Relaxed crystal structures

CuIn2Se3Br (P1), relaxed in r2SCAN+rVV10:
{"group": "P1", "cell": {"a": 5.708, "b": 5.764, "c": 7.031, "alpha": 114, "beta": 112.96, "gamma": 90.66}, "sites": [["Cu", "1a", 0, 0, 0], ["In", "1a", 0.4162, 0.566, 0.9782], ["In", "1a", 0.7052, 0.3021, 0.4381], ["Se", "1a", 0.08, 0.7019, 0.696], ["Se", "1a", 0.2781, 0.4166, 0.2245], ["Se", "1a", 0.8537, 0.8938, 0.2304], ["Br", "1a", 0.5749, 0.1636, 0.7182]]}

PbInSbSe3 (P3m1), relaxed in r2SCAN+rVV10:
{"group": "P3m1", "cell": {"a": 4.228, "c": 10.652}, "sites": [["Sb", "1a", 0, 0, 0], ["Se", "1b", "1/3", "2/3", 0.1534], ["Pb", "1c", "2/3", "1/3", 0.3418], ["Se", "1a", 0, 0, 0.5012], ["In", "1b", "1/3", "2/3", 0.6715], ["Se", "1c", "2/3", "1/3", 0.8522]]}

Pb2InSe2Br (P3m1), relaxed in r2SCAN+rVV10:
{"group": "P3m1", "cell": {"a": 4.346, "c": 11.309}, "sites": [["Pb", "1a", 0, 0, 0], ["Se", "1b", "1/3", "2/3", 0.1415], ["Pb", "1c", "2/3", "1/3", 0.3164], ["Se", "1a", 0, 0, 0.46], ["In", "1b", "1/3", "2/3", 0.6211], ["Br", "1c", "2/3", "1/3", 0.8266]]}

PbInSeBr (R3m), relaxed in r2SCAN+rVV10:
{"group": "R3m", "cell": {"a": 4.36, "c": 23.071}, "sites": [["Se", "3a", 0, 0, 0], ["Pb", "3a", 0, 0, 0.7355], ["Br", "3a", 0, 0, 0.4888], ["In", "3a", 0, 0, 0.2519]]}

Pb2InSe2I (P3m1), relaxed in r2SCAN+rVV10:
{"group": "P3m1", "cell": {"a": 4.392, "c": 11.598}, "sites": [["Pb", "1a", 0, 0, 0], ["Se", "1b", "1/3", "2/3", 0.1359], ["Pb", "1c", "2/3", "1/3", 0.3028], ["Se", "1a", 0, 0, 0.4419], ["In", "1b", "1/3", "2/3", 0.5938], ["I", "1c", "2/3", "1/3", 0.8119]]}

InSn2Se2Br (P3m1), relaxed in r2SCAN+rVV10:
{"group": "P3m1", "cell": {"a": 4.245, "c": 11.304}, "sites": [["Sn", "1a", 0, 0, 0], ["Se", "1b", "1/3", "2/3", 0.1328], ["Sn", "1c", "2/3", "1/3", 0.3135], ["Se", "1a", 0, 0, 0.4467], ["In", "1b", "1/3", "2/3", 0.6256], ["Br", "1c", "2/3", "1/3", 0.8117]]}

Pb2InSe2Cl (P3m1), relaxed in r2SCAN+rVV10:
{"group": "P3m1", "cell": {"a": 4.331, "c": 11.018}, "sites": [["Pb", "1a", 0, 0, 0], ["Se", "1b", "1/3", "2/3", 0.1465], ["Pb", "1c", "2/3", "1/3", 0.3265], ["Se", "1a", 0, 0, 0.4748], ["In", "1b", "1/3", "2/3", 0.6411], ["Cl", "1c", "2/3", "1/3", 0.8398]]}

PbInSeBr (R3m), relaxed in r2SCAN:
{"group": "R3m", "cell": {"a": 4.399, "c": 46.828}, "sites": [["Pb", "3a", 0, 0, 0], ["Se", "3a", 0, 0, 0.3668], ["Pb", "3a", 0, 0, 0.7434], ["Se", "3a", 0, 0, 0.1107], ["In", "3a", 0, 0, 0.4837], ["Br", "3a", 0, 0, 0.867], ["In", "3a", 0, 0, 0.2405], ["Br", "3a", 0, 0, 0.624]]}

Pb2InSe2Br (Imm2), relaxed in r2SCAN:
{"group": "Imm2", "cell": {"a": 4.327, "b": 6.281, "c": 13.889}, "sites": [["In", "2a", 0, 0, 0], ["Pb", "2a", 0, 0, 0.3748], ["Pb", "2a", 0, 0, 0.6898], ["Br", "2b", 0, 0.5, 0.6919], ["Se", "2b", 0, 0.5, 0.0145], ["Se", "2b", 0, 0.5, 0.3347]]}

Pb3In2Se3Cl2 (R3m), relaxed in r2SCAN+rVV10:
{"group": "R3m", "cell": {"a": 4.331, "c": 55.293}, "sites": [["Pb", "3a", 0, 0, 0], ["Se", "3a", 0, 0, 0.6956], ["Pb", "3a", 0, 0, 0.3985], ["Se", "3a", 0, 0, 0.0945], ["In", "3a", 0, 0, 0.7946], ["Cl", "3a", 0, 0, 0.5001], ["Pb", "3a", 0, 0, 0.199], ["Se", "3a", 0, 0, 0.895], ["In", "3a", 0, 0, 0.5954], ["Cl", "3a", 0, 0, 0.301]]}

PbInSeI (P63mc), relaxed in r2SCAN:
{"group": "P6_3mc", "cell": {"a": 4.456, "c": 16.352}, "sites": [["Se", "2a", 0, 0, 0], ["Pb", "2b", "1/3", "2/3", 0.0968], ["I", "2b", "1/3", "2/3", 0.7306], ["In", "2b", "1/3", "2/3", 0.3894]]}

Pb2InSe2Cl (P63mc), relaxed in r2SCAN+rVV10:
{"group": "P6_3mc", "cell": {"a": 4.325, "c": 22.162}, "sites": [["Pb", "2a", 0, 0, 0], ["Se", "2b", "1/3", "2/3", 0.075], ["In", "2b", "1/3", "2/3", 0.6563], ["Cl", "2a", 0, 0, 0.26], ["Pb", "2b", "1/3", "2/3", 0.8378], ["Se", "2b", "1/3", "2/3", 0.4119]]}

Pb3InSe3Cl (R3m), relaxed in r2SCAN+rVV10:
{"group": "R3m", "cell": {"a": 4.332, "c": 43.872}, "sites": [["Pb", "3a", 0, 0, 0], ["Se", "3a", 0, 0, 0.3704], ["Pb", "3a", 0, 0, 0.7488], ["Se", "3a", 0, 0, 0.1191], ["Pb", "3a", 0, 0, 0.497], ["Se", "3a", 0, 0, 0.8679], ["In", "3a", 0, 0, 0.2425], ["Cl", "3a", 0, 0, 0.6271]]}
